Relaxed surfaces of SeSb2Te2 (R-3m)

Miller indices refer to the conventional cell with roughly a = 4.2 Å, c = 29.9 Å. A slab's termination, or an adsorbate's site, needn't be the most stable one. Unless it was free, the lattice is the bulk crystal's, which may come from another functional.

A (0001) slab (4 Sb, 2 Se and 4 Te atoms), relaxed in r2SCAN+rVV10:
10
Lattice="4.1993 0 0 -2.0996 3.6367 0 0 0 31.479" pbc="T T F"
Te 0 0 7.151
Sb 2.1 1.212 8.872
Se 0 2.424 10.66
Sb 0 0 12.438
Te 2.1 1.212 14.172
Te 0 2.424 17.307
Sb 0 0 19.041
Se 2.1 1.212 20.819
Sb 0 2.424 22.607
Te 0 0 24.328
